Relaxed structures from a DFT study of Cl2 adsorbed on Ge(100)-(2×1), with one H on each dimer atom

They can include metastable forms and reference structures, such as a clean host or a free molecule. Learned potentials proposed many of the starting structures, and made any amorphous part.

A slab (Cl2Ge56H24), relaxed in r2SCAN+rVV10 with the first 32 atoms held:
82
Lattice="11.3135 0 0 0 11.3135 0 0 0 28" pbc="T T F"
H 3.677 0.849 5.007
H 9.331 0.846 5
H 4.808 1.98 5.007
H 10.467 1.982 5
H 0.846 3.674 5
H 6.505 3.677 5.007
H 1.982 4.811 5
H 7.637 4.808 5.007
H 3.674 6.503 5
H 9.334 6.505 5.007
H 4.811 7.639 5
H 10.465 7.637 5.007
H 0.849 9.334 5.007
H 6.503 9.331 5
H 1.98 10.465 5.007
H 7.639 10.467 5
Ge 2.828 0 5.937
Ge 8.485 0 5.937
Ge 0 2.828 5.937
Ge 5.657 2.828 5.937
Ge 2.828 5.657 5.937
Ge 8.485 5.657 5.937
Ge 0 8.485 5.937
Ge 5.657 8.485 5.937
Ge 1.414 1.414 7.352
Ge 7.071 1.414 7.352
Ge 4.243 4.243 7.352
Ge 9.899 4.243 7.352
Ge 1.414 7.071 7.352
Ge 7.071 7.071 7.352
Ge 4.243 9.899 7.352
Ge 9.899 9.899 7.352
Ge 11.291 0.022 8.758
Ge 2.807 2.849 8.758
Ge 8.509 2.806 8.758
Ge 0.023 5.633 8.758
Ge 5.634 5.679 8.755
Ge 2.85 8.464 8.759
Ge 8.462 8.508 8.758
Ge 5.677 11.292 8.76
Ge 4.239 1.413 10.088
Ge 7.066 4.24 10.078
Ge 9.897 7.068 10.079
Ge 1.417 9.904 10.086
Ge 9.902 1.415 10.255
Ge 1.414 4.239 10.255
Ge 4.244 7.071 10.251
Ge 7.07 9.9 10.255
Ge 5.657 2.827 11.445
Ge 8.478 5.656 11.437
Ge 11.31 8.485 11.438
Ge 2.822 0.007 11.457
Ge 8.484 0.004 11.713
Ge 0.006 2.823 11.72
Ge 2.838 5.647 11.707
Ge 5.653 8.488 11.713
Ge 1.496 1.335 13.031
Ge 6.991 1.5 13.004
Ge 4.327 4.153 13.006
Ge 9.805 4.315 12.989
Ge 7.144 6.982 12.998
Ge 1.358 7.163 12.986
Ge 9.987 9.823 12.997
Ge 4.162 9.988 13.005
Ge 10.769 6.21 14.187
Ge 5.13 0.535 14.265
Ge 3.365 2.301 14.281
Ge 7.955 3.36 14.272
Ge 6.187 5.122 14.266
Ge 8.996 7.972 14.252
Ge 2.301 9.021 14.264
Ge 0.528 10.775 14.275
H 5.514 0.149 15.703
H 3.017 2.683 15.724
H 8.34 2.979 15.708
H 5.808 5.508 15.705
H 11.161 5.836 15.672
H 8.649 8.321 15.708
H 2.676 8.623 15.701
H 0.133 11.119 15.716
Cl 0.167 4.049 16.424
Cl 0.508 2.263 17.437

A slab (Cl2Ge56H24), relaxed in r2SCAN+rVV10 with the first 32 atoms held:
82
Lattice="11.3135 0 0 0 11.3135 0 0 0 28" pbc="T T F"
H 3.677 0.849 5.007
H 9.331 0.846 5
H 4.808 1.98 5.007
H 10.467 1.982 5
H 0.846 3.674 5
H 6.505 3.677 5.007
H 1.982 4.811 5
H 7.637 4.808 5.007
H 3.674 6.503 5
H 9.334 6.505 5.007
H 4.811 7.639 5
H 10.465 7.637 5.007
H 0.849 9.334 5.007
H 6.503 9.331 5
H 1.98 10.465 5.007
H 7.639 10.467 5
Ge 2.828 0 5.937
Ge 8.485 0 5.937
Ge 0 2.828 5.937
Ge 5.657 2.828 5.937
Ge 2.828 5.657 5.937
Ge 8.485 5.657 5.937
Ge 0 8.485 5.937
Ge 5.657 8.485 5.937
Ge 1.414 1.414 7.352
Ge 7.071 1.414 7.352
Ge 4.243 4.243 7.352
Ge 9.899 4.243 7.352
Ge 1.414 7.071 7.352
Ge 7.071 7.071 7.352
Ge 4.243 9.899 7.352
Ge 9.899 9.899 7.352
Ge 11.291 0.023 8.755
Ge 2.808 2.849 8.758
Ge 8.506 2.807 8.759
Ge 0.024 5.634 8.758
Ge 5.635 5.679 8.758
Ge 2.851 8.461 8.758
Ge 8.461 8.508 8.758
Ge 5.678 11.293 8.76
Ge 4.244 1.417 10.088
Ge 7.066 4.239 10.086
Ge 9.902 7.073 10.08
Ge 1.417 9.904 10.078
Ge 9.899 1.412 10.251
Ge 1.418 4.243 10.255
Ge 4.242 7.068 10.255
Ge 7.069 9.899 10.255
Ge 8.486 5.66 11.439
Ge 0.001 8.493 11.436
Ge 2.83 11.312 11.445
Ge 5.649 2.835 11.457
Ge 8.482 0.004 11.713
Ge 0.009 2.818 11.707
Ge 2.834 5.651 11.72
Ge 5.653 8.486 11.713
Ge 1.503 1.328 13.005
Ge 6.981 1.494 13.005
Ge 4.321 4.16 13.031
Ge 9.806 4.297 12.987
Ge 7.146 6.982 12.998
Ge 1.341 7.164 12.988
Ge 9.988 9.827 12.998
Ge 4.155 9.978 13.005
Ge 10.758 6.202 14.186
Ge 5.12 0.526 14.264
Ge 3.355 2.291 14.281
Ge 7.948 3.355 14.266
Ge 6.193 5.128 14.276
Ge 8.996 7.976 14.253
Ge 2.296 9.014 14.272
Ge 0.535 10.783 14.267
H 5.506 0.143 15.703
H 2.971 2.638 15.723
H 8.347 2.979 15.702
H 5.847 5.523 15.717
H 11.134 5.808 15.672
H 8.649 8.322 15.709
H 2.677 8.628 15.709
H 0.149 11.162 15.705
Cl 1.597 5.476 16.42
Cl 3.376 5.118 17.446

A slab (Cl2Ge56H24), relaxed in r2SCAN+rVV10 with the first 32 atoms held:
82
Lattice="11.3135 0 0 0 11.3135 0 0 0 28" pbc="T T F"
H 3.677 0.849 5.007
H 9.331 0.846 5
H 4.808 1.98 5.007
H 10.467 1.982 5
H 0.846 3.674 5
H 6.505 3.677 5.007
H 1.982 4.811 5
H 7.637 4.808 5.007
H 3.674 6.503 5
H 9.334 6.505 5.007
H 4.811 7.639 5
H 10.465 7.637 5.007
H 0.849 9.334 5.007
H 6.503 9.331 5
H 1.98 10.465 5.007
H 7.639 10.467 5
Ge 2.828 0 5.937
Ge 8.485 0 5.937
Ge 0 2.828 5.937
Ge 5.657 2.828 5.937
Ge 2.828 5.657 5.937
Ge 8.485 5.657 5.937
Ge 0 8.485 5.937
Ge 5.657 8.485 5.937
Ge 1.414 1.414 7.352
Ge 7.071 1.414 7.352
Ge 4.243 4.243 7.352
Ge 9.899 4.243 7.352
Ge 1.414 7.071 7.352
Ge 7.071 7.071 7.352
Ge 4.243 9.899 7.352
Ge 9.899 9.899 7.352
Ge 11.291 0.022 8.755
Ge 8.507 2.808 8.759
Ge 2.805 2.852 8.757
Ge 0.02 5.636 8.76
Ge 5.635 5.679 8.758
Ge 2.852 8.463 8.758
Ge 8.464 8.506 8.759
Ge 5.68 11.289 8.758
Ge 4.24 1.412 10.079
Ge 7.074 4.248 10.086
Ge 9.897 7.07 10.089
Ge 1.41 9.897 10.078
Ge 9.901 1.415 10.251
Ge 1.414 4.244 10.255
Ge 4.246 7.072 10.255
Ge 7.071 9.896 10.255
Ge 2.821 0 11.437
Ge 5.654 2.829 11.439
Ge 0.002 8.484 11.445
Ge 8.479 5.664 11.458
Ge 11.31 2.832 11.713
Ge 2.828 5.661 11.713
Ge 5.663 8.48 11.72
Ge 8.495 11.305 11.708
Ge 1.487 1.326 12.998
Ge 7.015 1.507 12.986
Ge 4.331 4.167 12.997
Ge 9.819 4.331 13.005
Ge 7.154 6.992 13.031
Ge 1.335 7.158 13.004
Ge 9.985 9.811 13.005
Ge 4.149 9.972 12.989
Ge 5.112 0.554 14.186
Ge 3.339 2.317 14.253
Ge 7.958 3.365 14.265
Ge 6.185 5.12 14.276
Ge 10.787 6.192 14.264
Ge 9.024 7.958 14.28
Ge 2.299 9.017 14.272
Ge 0.531 10.779 14.266
H 5.507 0.18 15.671
H 2.992 2.664 15.709
H 8.333 2.967 15.702
H 5.79 5.466 15.717
H 11.171 5.807 15.702
H 8.677 8.341 15.724
H 2.684 8.637 15.709
H 0.151 11.165 15.705
Cl 5.854 9.718 16.424
Cl 6.227 7.941 17.443

A slab (Cl2Ge56H24), relaxed in r2SCAN+rVV10 with the first 32 atoms held:
82
Lattice="11.3135 0 0 0 11.3135 0 0 0 28" pbc="T T F"
H 3.677 0.849 5.007
H 9.331 0.846 5
H 4.808 1.98 5.007
H 10.467 1.982 5
H 0.846 3.674 5
H 6.505 3.677 5.007
H 1.982 4.811 5
H 7.637 4.808 5.007
H 3.674 6.503 5
H 9.334 6.505 5.007
H 4.811 7.639 5
H 10.465 7.637 5.007
H 0.849 9.334 5.007
H 6.503 9.331 5
H 1.98 10.465 5.007
H 7.639 10.467 5
Ge 2.828 0 5.937
Ge 8.485 0 5.937
Ge 0 2.828 5.937
Ge 5.657 2.828 5.937
Ge 2.828 5.657 5.937
Ge 8.485 5.657 5.937
Ge 0 8.485 5.937
Ge 5.657 8.485 5.937
Ge 1.414 1.414 7.352
Ge 7.071 1.414 7.352
Ge 4.243 4.243 7.352
Ge 9.899 4.243 7.352
Ge 1.414 7.071 7.352
Ge 7.071 7.071 7.352
Ge 4.243 9.899 7.352
Ge 9.899 9.899 7.352
Ge 11.291 0.02 8.757
Ge 8.508 2.805 8.758
Ge 2.807 2.851 8.758
Ge 0.022 5.636 8.759
Ge 5.634 5.68 8.758
Ge 2.849 8.463 8.757
Ge 8.463 8.507 8.759
Ge 5.681 11.291 8.758
Ge 4.245 1.413 10.081
Ge 7.069 4.241 10.081
Ge 9.902 7.075 10.087
Ge 1.415 9.899 10.084
Ge 9.899 1.411 10.252
Ge 1.415 4.245 10.254
Ge 4.24 7.07 10.253
Ge 7.071 9.899 10.256
Ge 5.656 2.828 11.444
Ge 8.49 5.652 11.441
Ge 2.833 11.311 11.44
Ge 0.002 8.489 11.454
Ge 8.485 -0.001 11.718
Ge 0.002 2.824 11.707
Ge 2.828 5.659 11.717
Ge 5.649 8.489 11.713
Ge 1.499 1.327 12.99
Ge 6.985 1.496 13.003
Ge 4.323 4.156 13.003
Ge 9.818 4.315 12.996
Ge 7.135 6.974 12.992
Ge 1.335 7.158 13.01
Ge 9.988 9.828 13.017
Ge 4.153 9.981 13.009
Ge 9.024 7.929 14.227
Ge 5.123 0.532 14.263
Ge 3.354 2.294 14.258
Ge 7.957 3.355 14.261
Ge 6.187 5.115 14.265
Ge 10.791 6.168 14.256
Ge 2.293 9.021 14.28
Ge 0.538 10.797 14.275
H 5.503 0.156 15.705
H 2.972 2.672 15.699
H 8.337 2.98 15.702
H 5.813 5.505 15.704
H 11.147 5.796 15.702
H 8.61 8.282 15.69
H 2.677 8.641 15.718
H 0.184 11.226 15.704
Cl 10.35 8.71 17.036
Cl 0.517 9.216 18.342

A slab (Cl2Ge56H24), relaxed in r2SCAN+rVV10 with the first 32 atoms held:
82
Lattice="11.3135 0 0 0 11.3135 0 0 0 28" pbc="T T F"
H 3.677 0.849 5.007
H 9.331 0.846 5
H 4.808 1.98 5.007
H 10.467 1.982 5
H 0.846 3.674 5
H 6.505 3.677 5.007
H 1.982 4.811 5
H 7.637 4.808 5.007
H 3.674 6.503 5
H 9.334 6.505 5.007
H 4.811 7.639 5
H 10.465 7.637 5.007
H 0.849 9.334 5.007
H 6.503 9.331 5
H 1.98 10.465 5.007
H 7.639 10.467 5
Ge 2.828 0 5.937
Ge 8.485 0 5.937
Ge 0 2.828 5.937
Ge 5.657 2.828 5.937
Ge 2.828 5.657 5.937
Ge 8.485 5.657 5.937
Ge 0 8.485 5.937
Ge 5.657 8.485 5.937
Ge 1.414 1.414 7.352
Ge 7.071 1.414 7.352
Ge 4.243 4.243 7.352
Ge 9.899 4.243 7.352
Ge 1.414 7.071 7.352
Ge 7.071 7.071 7.352
Ge 4.243 9.899 7.352
Ge 9.899 9.899 7.352
Ge 5.671 0 8.752
Ge 11.287 0.026 8.763
Ge 2.833 2.839 8.756
Ge 8.514 2.8 8.763
Ge 0 5.643 8.752
Ge 5.63 5.684 8.764
Ge 2.847 8.466 8.756
Ge 8.474 8.48 8.757
Ge 4.279 1.441 10.136
Ge 7.073 4.24 10.083
Ge 9.872 7.034 10.136
Ge 1.413 9.901 10.083
Ge 1.413 4.241 10.186
Ge 7.072 9.901 10.187
Ge 9.899 1.415 10.273
Ge 4.234 7.079 10.256
Ge 2.835 0.007 11.443
Ge 11.306 8.479 11.443
Ge 5.709 2.876 11.529
Ge 8.437 5.604 11.529
Ge 0.041 2.859 11.679
Ge 2.776 5.65 11.663
Ge 5.663 8.537 11.664
Ge 8.454 11.273 11.679
Ge 1.502 1.338 12.989
Ge 6.989 1.429 13.04
Ge 4.244 4.181 12.987
Ge 9.884 4.324 13.04
Ge 7.132 7.069 12.987
Ge 1.322 7.152 12.997
Ge 9.975 9.811 12.989
Ge 4.162 9.991 12.997
H 9.943 1.369 14.012
Ge 8.861 2.453 14.239
Ge 2.299 9.014 14.247
Ge 0.532 10.781 14.243
Ge 5.101 0.529 14.3
Ge 3.344 2.304 14.282
Ge 5.513 5.8 14.285
Ge 10.784 6.212 14.3
Ge 9.009 7.969 14.281
H 4.554 6.759 15.017
H 5.473 0.144 15.738
H 2.956 2.69 15.716
H 11.169 5.839 15.738
H 8.623 8.357 15.715
H 2.682 8.631 15.686
H 0.157 11.157 15.685
Cl 6.566 4.745 15.87
Cl 8.853 2.462 16.413

A slab (Ge56H24), relaxed in r2SCAN+rVV10 with the first 32 atoms held:
80
Lattice="11.3135 0 0 0 11.3135 0 0 0 28" pbc="T T F"
H 3.677 0.849 5.007
H 9.331 0.846 5
H 4.808 1.98 5.007
H 10.467 1.982 5
H 0.846 3.674 5
H 6.505 3.677 5.007
H 1.982 4.811 5
H 7.637 4.808 5.007
H 3.674 6.503 5
H 9.334 6.505 5.007
H 4.811 7.639 5
H 10.465 7.637 5.007
H 0.849 9.334 5.007
H 6.503 9.331 5
H 1.98 10.465 5.007
H 7.639 10.467 5
Ge 2.828 0 5.937
Ge 8.485 0 5.937
Ge 0 2.828 5.937
Ge 5.657 2.828 5.937
Ge 2.828 5.657 5.937
Ge 8.485 5.657 5.937
Ge 0 8.485 5.937
Ge 5.657 8.485 5.937
Ge 1.414 1.414 7.352
Ge 7.071 1.414 7.352
Ge 4.243 4.243 7.352
Ge 9.899 4.243 7.352
Ge 1.414 7.071 7.352
Ge 7.071 7.071 7.352
Ge 4.243 9.899 7.352
Ge 9.899 9.899 7.352
Ge 11.3 0.019 8.758
Ge 8.498 2.81 8.763
Ge 2.801 2.856 8.759
Ge 0.023 5.634 8.756
Ge 5.638 5.671 8.758
Ge 2.847 8.472 8.763
Ge 8.465 8.505 8.755
Ge 5.68 11.29 8.753
Ge 4.244 1.413 10.074
Ge 7.053 4.23 10.108
Ge 9.9 7.07 10.08
Ge 1.426 9.917 10.108
Ge 9.91 1.421 10.238
Ge 4.236 7.061 10.239
Ge 7.071 9.899 10.246
Ge 1.41 4.247 10.259
Ge 8.483 5.656 11.441
Ge 0.001 8.487 11.441
Ge 2.836 0.047 11.476
Ge 5.61 2.82 11.476
Ge 0.005 2.817 11.714
Ge 2.84 5.651 11.714
Ge 5.665 8.461 11.686
Ge 8.51 11.305 11.685
Ge 7.041 1.517 12.969
Ge 9.817 4.324 12.992
Ge 7.148 6.976 13.001
Ge 1.332 7.153 12.992
Ge 9.993 9.822 13.001
Ge 4.138 9.929 12.969
Ge 1.555 1.419 13.053
Ge 4.237 4.101 13.054
Ge 5.403 0.253 14.246
Ge 6.14 5.118 14.237
Ge 0.537 10.83 14.237
Ge 7.945 3.388 14.262
Ge 10.781 6.189 14.252
Ge 9.013 7.957 14.251
Ge 2.268 9.026 14.262
H 4.271 1.383 14.7
Ge 2.986 2.669 14.694
H 8.317 2.982 15.698
H 5.816 5.503 15.692
H 11.158 5.812 15.696
H 8.64 8.331 15.697
H 2.674 8.654 15.698
H 5.829 11.141 15.662
H 0.152 11.154 15.692
